Relaxed crystal structures

Zr4ON3 (Pm-3m), relaxed in r2SCAN:
{"group": "Pm-3m", "cell": {"a": 4.582}, "sites": [["Zr", "1a", 0, 0, 0], ["Zr", "3c", 0, 0.5, 0.5], ["N", "3d", 0.5, 0, 0], ["O", "1b", 0.5, 0.5, 0.5]]}

CaZr2ON2 (P4/nmm), relaxed in r2SCAN:
{"group": "P4/nmm", "origin": 2, "cell": {"a": 3.264, "c": 14.086}, "sites": [["Ca", "2c", 0.25, 0.25, 0.0864], ["N", "2c", 0.25, 0.25, 0.2552], ["Zr", "2c", 0.25, 0.25, 0.4188], ["N", "2c", 0.25, 0.25, 0.582], ["Zr", "2c", 0.25, 0.25, 0.7412], ["O", "2c", 0.25, 0.25, 0.9097]]}

LiZr2O2N (P-3m1), relaxed in r2SCAN:
{"group": "P-3m1", "cell": {"a": 3.185, "c": 7.676}, "sites": [["Li", "1a", 0, 0, 0], ["O", "2d", "1/3", "2/3", 0.1682], ["Zr", "2d", "1/3", "2/3", 0.6662], ["N", "1b", 0, 0, 0.5]]}

LiZr4O4N2 (P2/m), relaxed in r2SCAN:
{"group": "P2/m", "cell": {"a": 5.581, "b": 3.214, "c": 7.585, "beta": 90.96}, "sites": [["Li", "1a", 0, 0, 0], ["O", "2m", 0.309, 0, 0.1824], ["O", "2n", 0.8404, 0.5, 0.1767], ["Zr", "2m", 0.3427, 0, 0.678], ["Zr", "2n", 0.8307, 0.5, 0.6697], ["N", "1c", 0, 0, 0.5], ["N", "1h", 0.5, 0.5, 0.5]]}

Zr2SbO3 (P4/nmm), relaxed in r2SCAN:
{"group": "P4/nmm", "origin": 2, "cell": {"a": 3.656, "c": 12.507}, "sites": [["Zr", "2c", 0.25, 0.25, 0.101], ["Zr", "2c", 0.25, 0.25, 0.6999], ["Sb", "2c", 0.25, 0.25, 0.428], ["O", "2a", 0.75, 0.25, 0], ["O", "4f", 0.75, 0.25, 0.2018]]}

Na2Zr6O6N3 (P-31m), relaxed in r2SCAN:
{"group": "P-31m", "cell": {"a": 5.573, "c": 8.207}, "sites": [["Na", "2c", "1/3", "2/3", 0], ["O", "6k", 0.3438, 0, 0.2001], ["Zr", "6k", 0.3238, 0, 0.6586], ["N", "1b", 0, 0, 0.5], ["N", "2d", "1/3", "2/3", 0.5]]}

Li3Zr12O8N8 (P2/m), relaxed in r2SCAN:
{"group": "P2/m", "cell": {"a": 5.583, "b": 3.219, "c": 20.557, "beta": 94.5}, "sites": [["Li", "1a", 0, 0, 0], ["Li", "1g", 0.5, 0, 0.5], ["Li", "1f", 0, 0.5, 0.5], ["O", "2m", 0.7231, 0, 0.0681], ["O", "2n", 0.1926, 0.5, 0.0649], ["Zr", "2m", 0.3938, 0, 0.1175], ["Zr", "2n", 0.8889, 0.5, 0.1236], ["N", "2m", 0.0816, 0, 0.1818], ["N", "2n", 0.5683, 0.5, 0.1802], ["Zr", "2m", 0.7579, 0, 0.2499], ["Zr", "2n", 0.2649, 0.5, 0.2499], ["N", "2m", 0.4447, 0, 0.317], ["N", "2n", 0.9502, 0.5, 0.3169], ["Zr", "2m", 0.132, 0, 0.3763], ["Zr", "2n", 0.631, 0.5, 0.3754], ["O", "2m", 0.8165, 0, 0.4367], ["O", "2n", 0.3144, 0.5, 0.4371]]}

Zr3Sn2ON (P2/m), relaxed in r2SCAN:
{"group": "P2/m", "cell": {"a": 5.689, "b": 3.294, "c": 12.784, "beta": 90.04}, "sites": [["Zr", "1a", 0, 0, 0], ["Zr", "1e", 0.5, 0.5, 0], ["N", "2m", 0.6672, 0, 0.0976], ["O", "2n", 0.1683, 0.5, 0.0957], ["Zr", "2m", 0.3403, 0, 0.2057], ["Zr", "2n", 0.8284, 0.5, 0.2024], ["Sn", "2m", -0.0019, 0, 0.3873], ["Sn", "2n", 0.503, 0.5, 0.3881]]}

Li3Zr12O8N8 (P2/m), relaxed in r2SCAN:
{"group": "P2/m", "cell": {"a": 5.533, "b": 3.195, "c": 20.809, "beta": 89.28}, "sites": [["Li", "1a", 0, 0, 0], ["Li", "1c", 0, 0, 0.5], ["Li", "1h", 0.5, 0.5, 0.5], ["O", "2m", 0.7004, 0, 0.0675], ["O", "2n", 0.1709, 0.5, 0.064], ["Zr", "2m", 0.354, 0, 0.1169], ["Zr", "2n", 0.8489, 0.5, 0.1227], ["N", "2m", 0.0204, 0, 0.1814], ["N", "2n", 0.509, 0.5, 0.1805], ["Zr", "2m", 0.6768, 0, 0.2491], ["Zr", "2n", 0.1794, 0.5, 0.2492], ["N", "2m", 0.0077, 0, 0.3175], ["N", "2n", 0.5092, 0.5, 0.3172], ["Zr", "2m", 0.3394, 0, 0.3775], ["Zr", "2n", 0.8393, 0.5, 0.3774], ["O", "2m", 0.6699, 0, 0.4379], ["O", "2n", 0.1698, 0.5, 0.4378]]}

Li3Zr12O8N8 (R-3m), relaxed in r2SCAN:
{"group": "R-3m", "cell": {"a": 6.441, "c": 30.768}, "sites": [["Li", "9e", 0.5, 0, 0], ["Zr", "3b", 0, 0, 0.5], ["Zr", "9d", 0.5, 0, 0.5], ["N", "6c", 0, 0, 0.1212], ["N", "18h", 0.4969, 0.5031, 0.1213], ["Zr", "6c", 0, 0, 0.2495], ["Zr", "18h", 0.5017, 0.4983, 0.2523], ["O", "6c", 0, 0, 0.3749], ["O", "18h", 0.4936, 0.5064, 0.3773]]}
